Relaxed structures: P-3m1 PtS2(0001) on Fm-3m MgO(100)

5 cells of PtS2(0001) on 6 of MgO(100), with [1-100] along [011]; the film is strained by −0.1% and −3.9% in the plane and +3.1% along its normal. The learned potential PET-MAD placed the film on the substrate, for up to three pairs of terminations. DFT then relaxed up to 6 Å on each side of the interface, with the rest of the substrate held and the rest of the film rigid, and the same atoms of each slab alone.

The interface (54 Mg, 54 O, 25 Pt and 50 S atoms), relaxed in r2SCAN+rVV10:
183
Lattice="-5.9181 0 0 -2.9591 -8.8772 0 0 0 57.6" pbc="T T F"
O -7.4 -7.398 7.242
O -4.441 -7.398 7.242
O -4.441 -4.439 7.242
O -1.482 -4.439 7.242
O -4.441 -1.48 7.242
O -1.482 -1.48 7.242
Mg -5.921 -5.918 7.257
Mg -2.962 -5.918 7.257
Mg -5.921 -2.959 7.257
Mg -2.962 -2.959 7.257
Mg -2.962 0 7.257
Mg -0.003 0 7.257
Mg -7.4 -7.398 9.346
Mg -4.441 -7.398 9.346
Mg -4.441 -4.439 9.346
Mg -1.482 -4.439 9.346
Mg -4.441 -1.48 9.346
Mg -1.482 -1.48 9.346
O -5.921 -5.919 9.364
O -2.962 -5.919 9.364
O -5.921 -2.96 9.364
O -2.962 -2.96 9.364
O -2.962 -0.001 9.364
O -0.003 -0.001 9.364
Mg -5.92 -5.918 11.44
Mg -2.961 -5.918 11.44
Mg -5.92 -2.959 11.44
Mg -2.961 -2.959 11.44
Mg -2.961 0 11.44
Mg -0.002 0 11.44
O -7.399 -7.398 11.458
O -4.44 -7.398 11.458
O -4.44 -4.439 11.458
O -1.481 -4.439 11.458
O -4.44 -1.48 11.458
O -1.481 -1.48 11.458
Mg -7.398 -7.398 13.54
Mg -4.439 -7.398 13.54
O -5.918 -5.918 13.54
O -2.959 -5.918 13.54
Mg -4.439 -4.439 13.54
Mg -1.48 -4.439 13.54
O -5.918 -2.959 13.54
O -2.959 -2.959 13.54
Mg -4.439 -1.48 13.54
Mg -1.48 -1.48 13.54
O -2.959 0 13.54
O 0 0 13.54
O -7.398 -7.398 15.633
O -4.439 -7.398 15.633
Mg -5.918 -5.918 15.633
Mg -2.959 -5.918 15.633
O -4.439 -4.439 15.633
O -1.48 -4.439 15.633
Mg -5.918 -2.959 15.633
Mg -2.959 -2.959 15.633
O -4.439 -1.48 15.633
O -1.48 -1.48 15.633
Mg -2.959 0 15.633
Mg 0 0 15.633
Mg -7.398 -7.398 17.725
Mg -4.439 -7.398 17.725
O -5.918 -5.918 17.725
O -2.959 -5.918 17.725
Mg -4.439 -4.439 17.725
Mg -1.48 -4.439 17.725
O -5.918 -2.959 17.725
O -2.959 -2.959 17.725
Mg -4.439 -1.48 17.725
Mg -1.48 -1.48 17.725
O -2.959 0 17.725
O 0 0 17.725
O -7.398 -7.397 19.823
O -4.439 -7.398 19.823
Mg -5.918 -5.919 19.825
Mg -2.959 -5.918 19.825
O -4.439 -4.439 19.823
O -1.479 -4.439 19.823
Mg -5.918 -2.959 19.824
Mg -2.959 -2.959 19.825
O -4.439 -1.479 19.822
O -1.479 -1.479 19.823
Mg -2.959 0 19.825
Mg 0 0.001 19.825
O -2.958 -8.876 21.921
Mg -7.398 -7.397 21.927
Mg -4.438 -7.398 21.927
O -5.917 -5.919 21.921
O -2.959 -5.917 21.92
Mg -7.394 -4.439 21.926
Mg -4.442 -4.439 21.926
O -5.917 -2.959 21.92
O -2.96 -2.959 21.918
Mg -4.442 -1.479 21.926
Mg -1.475 -1.479 21.926
O -2.96 -0.001 21.92
Mg -2.959 -8.873 24.026
O -7.398 -7.396 24.038
O -4.438 -7.4 24.037
Mg -5.918 -5.922 24.024
Mg -2.958 -5.913 24.01
O -7.396 -4.436 24.031
O -4.439 -4.439 24.04
Mg -5.918 -2.959 24.03
Mg -2.958 -2.958 23.996
O -4.439 -1.479 24.04
O -1.477 -1.481 24.03
Mg -2.958 -0.004 24.007
S -2.916 -8.346 26.879
S -5.873 -6.533 26.878
S -2.9 -4.794 26.874
S -5.883 -3 26.879
S -2.898 -1.214 26.874
Pt -6.835 -8.329 28.143
Pt -3.876 -6.552 28.145
Pt -3.875 -3.002 28.132
Pt -6.835 -4.778 28.156
Pt -0.917 -1.226 28.158
S -4.838 -8.327 29.412
S -7.795 -6.555 29.411
S -4.823 -4.775 29.405
S -1.887 -3.002 29.414
S -4.821 -1.229 29.403
S -8.69 -8.329 32.192
S -5.731 -6.554 32.192
S -2.772 -4.779 32.192
S -5.731 -3.003 32.192
S -2.772 -1.228 32.192
Pt -6.695 -8.328 33.461
Pt -3.736 -6.553 33.461
Pt -6.695 -4.778 33.461
Pt -3.736 -3.002 33.461
Pt -0.777 -1.227 33.461
S -4.699 -8.328 34.73
S -7.658 -6.552 34.73
S -4.699 -4.777 34.73
S -1.74 -3.002 34.73
S -4.699 -1.226 34.73
S -8.69 -8.329 37.446
S -5.731 -6.554 37.446
S -2.772 -4.779 37.446
S -5.731 -3.003 37.446
S -2.772 -1.228 37.446
Pt -6.695 -8.328 38.715
Pt -3.736 -6.553 38.715
Pt -6.695 -4.778 38.715
Pt -3.736 -3.002 38.715
Pt -0.777 -1.227 38.715
S -4.699 -8.328 39.983
S -7.658 -6.552 39.983
S -4.699 -4.777 39.983
S -1.74 -3.002 39.983
S -4.699 -1.226 39.983
S -8.69 -8.329 42.699
S -5.731 -6.554 42.699
S -2.772 -4.779 42.699
S -5.731 -3.003 42.699
S -2.772 -1.228 42.699
Pt -6.695 -8.328 43.968
Pt -3.736 -6.553 43.968
Pt -6.695 -4.778 43.968
Pt -3.736 -3.002 43.968
Pt -0.777 -1.227 43.968
S -4.699 -8.328 45.237
S -7.658 -6.552 45.237
S -4.699 -4.777 45.237
S -1.74 -3.002 45.237
S -4.699 -1.226 45.237
S -8.593 -8.338 47.931
S -5.634 -6.562 47.931
S -2.675 -4.787 47.931
S -5.634 -3.011 47.931
S -2.675 -1.236 47.931
Pt -6.593 -8.338 49.187
Pt -3.635 -6.563 49.187
Pt -6.593 -4.787 49.187
Pt -3.635 -3.012 49.187
Pt -0.675 -1.237 49.187
S -4.594 -8.337 50.467
S -7.553 -6.562 50.467
S -4.594 -4.786 50.467
S -1.635 -3.011 50.467
S -4.594 -1.236 50.467

The strained slab of P-3m1 PtS2(0001) alone (25 Pt and 50 S atoms), relaxed in r2SCAN+rVV10:
75
Lattice="-5.9181 0 0 -2.9591 -8.8772 0 0 0 38.4" pbc="T T F"
S -2.906 -8.332 7.449
S -5.865 -6.557 7.448
S -2.906 -4.782 7.449
S -5.865 -3.006 7.449
S -2.906 -1.231 7.449
Pt -6.823 -8.334 8.728
Pt -3.865 -6.558 8.728
Pt -6.823 -4.783 8.728
Pt -3.865 -3.007 8.729
Pt -0.906 -1.232 8.728
S -4.822 -8.333 9.986
S -7.782 -6.558 9.986
S -4.823 -4.782 9.986
S -1.864 -3.007 9.986
S -4.823 -1.231 9.986
S -2.798 -8.326 12.676
S -5.757 -6.551 12.676
S -2.798 -4.776 12.676
S -5.757 -3 12.676
S -2.798 -1.225 12.676
Pt -6.721 -8.325 13.945
Pt -3.762 -6.55 13.945
Pt -6.721 -4.774 13.945
Pt -3.762 -2.999 13.945
Pt -0.803 -1.224 13.945
S -4.726 -8.325 15.214
S -7.685 -6.549 15.214
S -4.726 -4.774 15.214
S -1.766 -2.998 15.214
S -4.726 -1.223 15.214
S -2.798 -8.326 17.93
S -5.757 -6.551 17.93
S -2.798 -4.776 17.93
S -5.757 -3 17.93
S -2.798 -1.225 17.93
Pt -6.721 -8.325 19.199
Pt -3.762 -6.55 19.199
Pt -6.721 -4.774 19.199
Pt -3.762 -2.999 19.199
Pt -0.803 -1.224 19.199
S -4.726 -8.325 20.468
S -7.685 -6.549 20.468
S -4.726 -4.774 20.468
S -1.766 -2.998 20.468
S -4.726 -1.223 20.468
S -2.798 -8.326 23.183
S -5.757 -6.551 23.183
S -2.798 -4.776 23.183
S -5.757 -3 23.183
S -2.798 -1.225 23.183
Pt -6.721 -8.325 24.452
Pt -3.762 -6.55 24.452
Pt -6.721 -4.774 24.452
Pt -3.762 -2.999 24.452
Pt -0.803 -1.224 24.452
S -4.726 -8.325 25.721
S -7.685 -6.549 25.721
S -4.726 -4.774 25.721
S -1.766 -2.998 25.721
S -4.726 -1.223 25.721
S -8.62 -8.335 28.415
S -5.66 -6.559 28.415
S -2.701 -4.784 28.415
S -5.66 -3.008 28.415
S -2.701 -1.233 28.415
Pt -6.62 -8.335 29.671
Pt -3.661 -6.56 29.671
Pt -6.62 -4.784 29.671
Pt -3.661 -3.009 29.671
Pt -0.702 -1.234 29.671
S -4.62 -8.334 30.951
S -7.579 -6.559 30.951
S -4.62 -4.783 30.951
S -1.661 -3.008 30.951
S -4.62 -1.232 30.951
